Relaxed structures from a DFT study of the gas-phase ligand exchange RhCl(CO)2 + SiH2Cl2 → RhH(CO)2 + SiHCl3

They can include metastable forms and fragments. Learned potentials proposed many of the starting structures.

The products' complex (2 C, 3 Cl, 2 H, 2 O, 1 Rh and 1 Si atoms, singlet), relaxed in ωB97X-D3(BJ):
11
pbc="F F F"
Rh -0.451 0.717 -0.468
C -1.038 1.561 1.176
O -1.41 2.036 2.133
C -0.271 -0.153 -2.192
O -0.197 -0.672 -3.194
Cl 2.285 -1.812 -0.455
Cl 1.628 -0.336 2.44
Si 0.854 -0.819 0.612
H 1.169 0.743 -0.113
H -1.98 0.962 -0.941
Cl -0.591 -2.227 1.003

An intermediate (2 C, 3 Cl, 2 H, 2 O, 1 Rh and 1 Si atoms, singlet), relaxed in ωB97X-D3(BJ):
11
pbc="F F F"
Rh 0.339 0.831 -0.049
C -0.223 1.227 1.779
O -0.528 1.484 2.833
C 0.948 0.534 -1.88
O 1.319 0.393 -2.935
Cl 2.315 1.979 0.366
Cl -2.051 -1.52 1.404
Si -0.508 -1.272 0.077
H 0.609 -2.098 0.583
H -1.146 0.545 -0.469
Cl -1.074 -2.103 -1.709

An intermediate (2 C, 3 Cl, 2 H, 2 O, 1 Rh and 1 Si atoms, singlet), relaxed in ωB97X-D3(BJ):
11
pbc="F F F"
Rh 0.075 0.3 -0.876
C -1.001 1.734 -0.272
O -1.637 2.6 0.091
C -1.356 -0.621 -1.945
O -2.145 -1.219 -2.486
Cl 1.495 -1.415 -1.454
Cl -0.172 0.679 2.65
Si 0.721 -0.479 1.199
H 1.25 0.888 0.047
H 0.094 -1.805 1.298
Cl 2.675 -0.663 1.748
